Relaxed structures: Fd-3m Bi2Sn2O7(110) on P21/c Ba2TiO4(10-1)

1 cell of Bi2Sn2O7(110) on 1 of Ba2TiO4(10-1), with [1-10] along [010]; the film is strained by +2.0% and −1.1% in the plane and +0.7% along its normal. The learned potential PET-MAD placed the film on the substrate, for up to three pairs of terminations. DFT then relaxed up to 6 Å on each side of the interface, with the rest of the substrate held and the rest of the film rigid, and the same atoms of each slab alone.

The interface (24 Ba, 20 Bi, 118 O, 20 Sn and 12 Ti atoms), relaxed in r2SCAN+rVV10:
194
Lattice="7.6536 0 0 0 10.497 0 0 0 51.84" pbc="T T F"
O 0.936 0.413 6.604
O 4.827 2.398 6.72
Ba 2.191 2.599 7.082
O 3.703 9.778 7.324
Ba 6.048 0.283 7.548
O 5.271 5.269 7.729
Ti 5.717 3.523 7.805
O 7.555 3.457 7.761
Ti 1.97 10.087 7.818
Ba 3.798 7.308 8.016
Ba 0.019 6.218 8.252
O 1.312 8.497 8.39
O 1.928 0.828 9.184
O 2.398 5.77 9.445
O 5.297 2.916 9.474
O 5.892 7.609 9.511
O 6.219 10.436 10.357
Ba 0.02 2.288 10.646
O 7.563 5.057 10.671
Ba 4.984 5.149 10.817
Ti 5.535 8.811 10.825
Ba 3.81 1.307 11.027
Ti 1.672 5.25 11.014
Ba 1.205 8.904 11.014
O 3.757 8.923 11.03
O 2.439 3.667 11.46
O 2.032 6.476 12.311
O 1.341 0.73 12.444
O 6.312 8.313 12.409
O 5.622 2.567 12.543
O 5.209 5.358 13.483
O 3.91 0.063 13.741
Ba 6.448 0.152 13.847
Ba 3.83 7.769 13.803
Ti 5.966 3.741 13.887
Ti 2.139 0.236 14.009
Ba 2.622 3.825 14.049
Ba 0.004 6.705 14.093
O 0.083 3.913 14.155
O 1.383 9.116 14.413
O 1.795 1.409 15.353
O 5.168 3.247 15.452
O 2.486 6.16 15.487
O 5.859 7.997 15.585
O 6.271 0.291 16.526
Ba 7.65 2.702 16.845
O 7.57 5.494 16.783
Ba 5.032 5.582 16.889
Ti 5.514 9.171 16.929
Ba 3.823 1.638 17.136
Ti 1.687 5.666 17.051
Ba 1.205 9.255 17.092
O 3.744 9.344 17.198
O 2.444 4.049 17.455
O 2.032 6.84 18.396
O 1.341 1.093 18.529
O 6.312 8.677 18.494
O 5.622 2.931 18.627
O 5.193 5.723 19.481
Ba 6.448 0.537 19.772
O 3.867 0.432 19.883
Ba 3.827 8.092 19.877
Ti 5.916 4.132 19.988
Ti 2.105 0.605 20.119
Ba 2.592 4.319 20.207
Ba 7.592 7.083 20.204
O 0.009 4.349 20.409
O 1.39 9.455 20.451
O 1.707 1.735 21.508
O 5.121 3.655 21.533
O 2.333 6.618 21.53
O 5.838 8.692 21.553
O 6.066 0.971 22.305
Ti 5.426 9.89 22.796
Ba 7.581 3.08 22.874
Ba 1.304 9.06 23.041
Ba 3.772 2.245 23.11
O 2.223 4.22 23.157
Ti 2.094 6.021 23.24
O 3.681 10.039 23.388
O 0.331 6.49 23.489
O 6.569 9.399 24.157
O 3.233 6.958 24.298
Ba 5.79 6.895 24.623
O 4.932 1.072 25.508
O 0.312 1.502 25.464
Bi 3.319 10.172 25.831
Sn 6.664 10.479 25.861
O 0.507 9.084 26.21
O 5.062 8.994 26.358
Bi 0.674 2.289 27.518
O 6.808 3.82 27.6
O 6.56 6.983 27.628
O 3.072 0.996 27.652
O 2.863 4.059 27.673
O 6.721 0.674 27.783
Bi 4.5 2.709 27.842
Sn 0.801 7.949 27.772
O 2.789 8.503 27.781
Sn 4.713 7.822 27.97
O 1.195 6.256 28.791
O 4.318 6.325 29.164
Bi 6.921 5.188 29.264
O 0.397 8.988 29.408
O 4.974 9.189 29.368
Sn 2.76 5.054 29.488
Bi 3.018 10.42 29.65
Sn 6.616 10.431 29.686
O 4.233 3.674 29.913
O 4.976 1.15 30.046
O 0.444 1.274 29.958
O 1.12 3.963 30.043
O 2.854 5.925 31.432
Sn 0.796 2.531 31.493
Sn 4.661 2.549 31.545
O 6.677 6.497 31.547
O 6.67 9.565 31.54
O 2.725 1.716 31.559
O 6.547 3.331 31.624
O 2.862 9.106 31.556
Bi 4.513 7.56 31.708
Bi 0.644 7.963 31.672
O 0.472 1.186 33.023
O 4.938 1.155 33.018
O 1.099 3.934 32.98
O 4.241 3.816 33.066
Bi 2.755 0.118 33.259
Bi 6.785 4.988 33.271
Sn 2.711 5.16 33.396
Sn 6.537 10.399 33.395
O 4.193 6.565 33.701
O 0.42 9.043 33.724
O 4.988 9.07 33.742
O 1.121 6.433 33.77
O 6.605 0.724 35.275
O 2.759 1.246 35.305
Bi 4.501 2.726 35.336
O 6.585 3.834 35.31
O 2.791 4.321 35.271
Sn 0.79 7.78 35.288
Sn 4.612 7.775 35.284
O 6.518 6.957 35.395
O 2.693 8.607 35.386
Bi 0.688 2.389 35.52
O 1.111 6.404 36.795
O 4.299 6.435 36.801
O 0.414 9.064 36.843
O 4.925 9.182 36.757
Bi 6.582 5.366 37.036
Bi 2.958 10.237 37.048
Sn 2.71 5.151 37.172
Sn 6.537 10.409 37.173
O 4.948 1.184 37.547
O 0.366 1.316 37.478
O 1.161 3.821 37.52
O 4.247 3.795 37.501
O 6.618 9.569 39.048
Sn 0.785 2.527 39.061
Sn 4.617 2.532 39.065
O 2.778 5.973 39.053
O 6.586 6.494 39.082
Bi 0.674 7.974 39.113
O 2.758 9.083 39.087
O 2.691 1.708 39.172
O 6.52 3.358 39.164
Bi 4.514 7.638 39.297
O 0.502 1.12 40.511
O 4.93 1.171 40.577
O 4.203 3.774 40.63
O 1.108 3.904 40.565
Bi 2.609 0.133 40.805
Sn 6.516 10.427 40.892
Bi 6.809 4.979 40.998
Sn 2.683 5.129 41.023
O 4.159 6.546 41.226
O 0.448 9.06 41.215
O 5 9.075 41.287
O 1.114 6.381 41.476
Bi 4.401 2.798 42.673
O 6.394 3.566 42.707
O 6.695 0.668 42.765
O 6.496 6.874 42.777
Sn 4.676 7.734 42.755
Sn 0.651 7.84 42.815
O 3.038 4.424 42.897
O 2.337 0.742 43.113
O 2.68 8.224 43.199
Bi 0.513 2.193 43.368
O 4.919 8.82 44.418
O 0.235 8.974 44.403
Sn 6.371 10.319 44.591
Bi 2.942 10.011 44.74
O 4.663 0.818 44.957
O 0.004 1.256 45.179

The strained slab of Fd-3m Bi2Sn2O7(110) alone (20 Bi, 70 O and 20 Sn atoms), relaxed in r2SCAN+rVV10:
110
Lattice="7.6536 0 0 0 10.497 0 0 0 33.6" pbc="T T F"
O 5.005 0.885 6.822
O 0.367 1.396 7.288
Bi 3.277 10.255 7.378
Sn 6.616 10.494 7.57
O 0.332 9.04 7.72
O 5.031 9.031 7.894
O 3.102 0.952 9.11
O 2.727 8.429 9.099
Bi 0.62 2.308 9.204
O 6.683 3.792 9.35
O 2.887 4.229 9.267
Sn 0.736 7.973 9.334
O 6.592 0.757 9.446
Bi 4.494 2.87 9.393
O 6.54 7.02 9.394
Sn 4.675 7.835 9.467
O 1.166 6.335 10.458
O 4.259 6.449 10.811
Bi 6.884 5.276 10.929
O 4.908 9.226 10.893
O 0.412 9.078 10.958
Sn 2.735 5.133 11.105
Bi 3.041 0.001 11.253
Sn 6.572 10.448 11.299
O 4.218 3.708 11.482
O 0.385 1.315 11.582
O 4.935 1.157 11.7
O 1.123 4.007 11.659
Sn 0.772 2.582 13.094
Sn 4.638 2.599 13.145
O 2.837 5.977 13.05
O 2.873 9.2 13.106
O 6.636 9.578 13.14
O 2.7 1.766 13.166
O 6.521 3.388 13.234
O 6.669 6.569 13.162
Bi 4.492 7.605 13.281
Bi 0.635 8.018 13.266
O 0.453 1.234 14.627
O 4.919 1.203 14.621
O 1.08 3.981 14.583
O 4.222 3.863 14.669
Bi 2.736 0.166 14.862
Bi 6.766 5.036 14.874
Sn 2.692 5.208 14.999
Sn 6.518 10.447 14.998
O 4.174 6.613 15.304
O 0.402 9.091 15.327
O 4.969 9.118 15.345
O 1.102 6.481 15.373
O 6.586 0.772 16.879
O 2.74 1.294 16.909
Bi 4.482 2.774 16.939
O 6.566 3.882 16.913
O 2.772 4.369 16.874
Sn 0.771 7.828 16.891
Sn 4.593 7.823 16.887
O 6.499 7.005 16.998
O 2.675 8.654 16.99
Bi 0.669 2.437 17.123
O 1.093 6.452 18.398
O 4.28 6.483 18.404
O 0.395 9.112 18.446
O 4.907 9.23 18.36
Bi 6.563 5.414 18.639
Bi 2.939 10.285 18.651
Sn 2.691 5.199 18.776
Sn 6.519 10.457 18.776
O 4.929 1.232 19.15
O 0.347 1.364 19.082
O 4.228 3.843 19.104
O 1.142 3.869 19.123
Sn 0.767 2.575 20.665
Sn 4.598 2.58 20.669
O 2.759 6.021 20.656
O 6.567 6.542 20.686
Bi 0.655 8.022 20.716
O 2.739 9.131 20.69
O 6.599 9.617 20.651
O 2.672 1.756 20.775
O 6.501 3.406 20.767
Bi 4.495 7.686 20.901
O 0.483 1.168 22.114
O 4.911 1.219 22.181
O 4.184 3.821 22.233
O 1.089 3.952 22.168
Bi 2.59 0.181 22.408
Sn 6.497 10.475 22.496
Bi 6.791 5.027 22.601
Sn 2.664 5.177 22.626
O 4.14 6.594 22.83
O 0.429 9.108 22.818
O 4.982 9.123 22.89
O 1.095 6.429 23.079
Bi 4.382 2.846 24.276
O 6.375 3.614 24.311
O 6.676 0.716 24.368
O 6.477 6.922 24.38
Sn 4.657 7.782 24.358
Sn 0.632 7.888 24.418
O 3.02 4.472 24.5
O 2.318 0.789 24.716
O 2.661 8.272 24.802
Bi 0.494 2.241 24.972
O 4.9 8.868 26.021
O 0.216 9.022 26.006
Sn 6.352 10.367 26.194
Bi 2.923 10.059 26.343
O 4.644 0.866 26.56
O 7.639 1.304 26.782
